Relaxed crystal structures

In2HfO5 (Pnma), relaxed in r2SCAN:
{"group": "Pnma", "cell": {"a": 7.367, "b": 3.629, "c": 15.323}, "sites": [["In", "4c", 0.0967, 0.25, 0.0859], ["In", "4c", 0.1698, 0.25, 0.7408], ["Hf", "4c", 0.1123, 0.25, 0.4231], ["O", "4c", 0.2643, 0.25, 0.3173], ["O", "4c", 0.3576, 0.25, 0.5012], ["O", "4c", 0.3711, 0.25, 0.15], ["O", "4c", 0.408, 0.25, 0.9668], ["O", "4c", 0.4316, 0.25, 0.6787]]}

NaAu3Hf2O6 (C2/m), relaxed in r2SCAN:
{"group": "C2/m", "cell": {"a": 5.73, "b": 9.907, "c": 6.474, "beta": 107.22}, "sites": [["Na", "2a", 0, 0, 0], ["Hf", "4g", 0, 0.3333, 0], ["Au", "2d", 0, 0.5, 0.5], ["Au", "4h", 0, 0.1792, 0.5], ["O", "4i", 0.4345, 0, 0.1727], ["O", "8j", 0.8702, 0.1859, 0.1703]]}

NaAg2CuHf2O6 (C2/m), relaxed in r2SCAN:
{"group": "C2/m", "cell": {"a": 5.677, "b": 9.83, "c": 18.381, "beta": 90.13}, "sites": [["Na", "2a", 0, 0, 0], ["Na", "4i", 0.667, 0, 0.3431], ["Hf", "4g", 0, 0.3334, 0], ["Hf", "8j", 0.6672, 0.3335, 0.3425], ["Ag", "4i", 0.3337, 0, 0.1713], ["Ag", "8j", 0.8336, 0.1764, 0.1713], ["Cu", "2c", 0, 0, 0.5], ["Cu", "4h", 0, 0.3137, 0.5], ["O", "4i", 0.3762, 0, 0.0592], ["O", "8j", 0.8137, 0.1863, 0.0587], ["O", "4i", 0.291, 0, 0.2834], ["O", "8j", 0.8536, 0.1865, 0.2839], ["O", "4i", 0.0413, 0, 0.4016], ["O", "8j", 0.4815, 0.186, 0.401]]}

LiAu3Hf2O6 (C2/m), relaxed in r2SCAN:
{"group": "C2/m", "cell": {"a": 5.595, "b": 9.639, "c": 6.45, "beta": 106.8}, "sites": [["Li", "2a", 0, 0, 0], ["Hf", "4g", 0, 0.3329, 0], ["Au", "2d", 0, 0.5, 0.5], ["Au", "4h", 0, 0.1691, 0.5], ["O", "4i", 0.4124, 0, 0.1696], ["O", "8j", 0.8794, 0.175, 0.1677]]}

KAu3Hf2O6 (C2/m), relaxed in r2SCAN:
{"group": "C2/m", "cell": {"a": 5.899, "b": 10.26, "c": 6.51, "beta": 107.45}, "sites": [["K", "2a", 0, 0, 0], ["Hf", "4g", 0, 0.3339, 0], ["Au", "2d", 0, 0.5, 0.5], ["Au", "4h", 0, 0.1969, 0.5], ["O", "4i", 0.4704, 0, 0.1795], ["O", "8j", 0.8555, 0.2029, 0.175]]}

Na5Au3Hf4O12 (C2/m), relaxed in r2SCAN:
{"group": "C2/m", "cell": {"a": 5.661, "b": 9.78, "c": 11.647, "beta": 89.7}, "sites": [["Na", "2a", 0, 0, 0], ["Na", "4g", 0, 0.3452, 0], ["Na", "4i", 0.6697, 0, 0.2567], ["Hf", "8j", 0.6681, 0.3328, 0.23], ["Au", "2c", 0, 0, 0.5], ["Au", "4h", 0, 0.32, 0.5], ["O", "4i", 0.2953, 0, 0.1329], ["O", "8j", 0.8565, 0.187, 0.1345], ["O", "4i", 0.0482, 0, 0.3256], ["O", "8j", 0.4788, 0.1878, 0.3248]]}

K3Na2Au3Hf4O12 (C2/m), relaxed in r2SCAN:
{"group": "C2/m", "cell": {"a": 5.716, "b": 9.904, "c": 12.342, "beta": 90.05}, "sites": [["K", "2a", 0, 0, 0], ["K", "4g", 0, 0.3464, 0], ["Na", "4i", 0.667, 0, 0.2728], ["Hf", "8j", 0.6671, 0.3331, 0.2465], ["Au", "2c", 0, 0, 0.5], ["Au", "4h", 0, 0.3176, 0.5], ["O", "4i", 0.2896, 0, 0.1574], ["O", "8j", 0.8572, 0.1899, 0.1554], ["O", "4i", 0.0469, 0, 0.3357], ["O", "8j", 0.478, 0.1889, 0.3349]]}

K5Au3Hf4O12 (C2/m), relaxed in r2SCAN:
{"group": "C2/m", "cell": {"a": 5.824, "b": 10.167, "c": 12.448, "beta": 89.42}, "sites": [["K", "2a", 0, 0, 0], ["K", "4g", 0, 0.3497, 0], ["K", "4i", 0.6544, 0, 0.3089], ["Hf", "8j", 0.662, 0.3334, 0.2424], ["Au", "2c", 0, 0, 0.5], ["Au", "4h", 0, 0.2888, 0.5], ["O", "4i", 0.2756, 0, 0.1559], ["O", "8j", 0.8608, 0.1966, 0.1527], ["O", "4i", 0.0909, 0, 0.3401], ["O", "8j", 0.4451, 0.2163, 0.3382]]}

K5Au3Hf4O12 (P-62m), relaxed in r2SCAN:
{"group": "P-62m", "cell": {"a": 5.826, "c": 12.572}, "sites": [["K", "3f", 0.2991, 0, 0], ["K", "2e", 0, 0, 0.3435], ["Hf", "4h", "1/3", "2/3", 0.2371], ["Au", "3g", 0.4541, 0, 0.5], ["O", "6i", 0.6009, 0, 0.1491], ["O", "6i", 0.4498, 0, 0.3367]]}

K5Cu3Hf4O12 (P-62m), relaxed in HSEsol:
{"group": "P-62m", "cell": {"a": 5.764, "c": 12.033}, "sites": [["K", "3f", 0.3015, 0, 0], ["K", "2e", 0, 0, 0.3375], ["Hf", "4h", "1/3", "2/3", 0.2463], ["Cu", "3g", 0.456, 0, 0.5], ["O", "6i", 0.6057, 0, 0.1547], ["O", "6i", 0.4456, 0, 0.3494]]}

Na5Au3Hf4O12 (Cmcm), relaxed in r2SCAN:
{"group": "Cmcm", "cell": {"a": 9.789, "b": 5.664, "c": 23.33}, "sites": [["Na", "4a", 0, 0, 0], ["Na", "8e", 0.3456, 0, 0], ["Na", "8f", 0, 0.6715, 0.1294], ["Hf", "16h", 0.3327, 0.6701, 0.1147], ["Au", "4c", 0, 0.0389, 0.25], ["Au", "8g", 0.1831, 0.4876, 0.25], ["O", "8f", 0, 0.2967, 0.0664], ["O", "16h", 0.1873, 0.8579, 0.067], ["O", "8f", 0, 0.0491, 0.1621], ["O", "16h", 0.1884, 0.482, 0.1622]]}

Na5Au3Hf4O12 (P-62m), relaxed in r2SCAN:
{"group": "P-62m", "cell": {"a": 5.649, "c": 11.743}, "sites": [["Na", "3f", 0.3137, 0, 0], ["Na", "2e", 0, 0, 0.2644], ["Hf", "4h", "1/3", "2/3", 0.2302], ["Au", "3g", 0.3691, 0, 0.5], ["O", "6i", 0.6261, 0, 0.1354], ["O", "6i", 0.3791, 0, 0.3255]]}
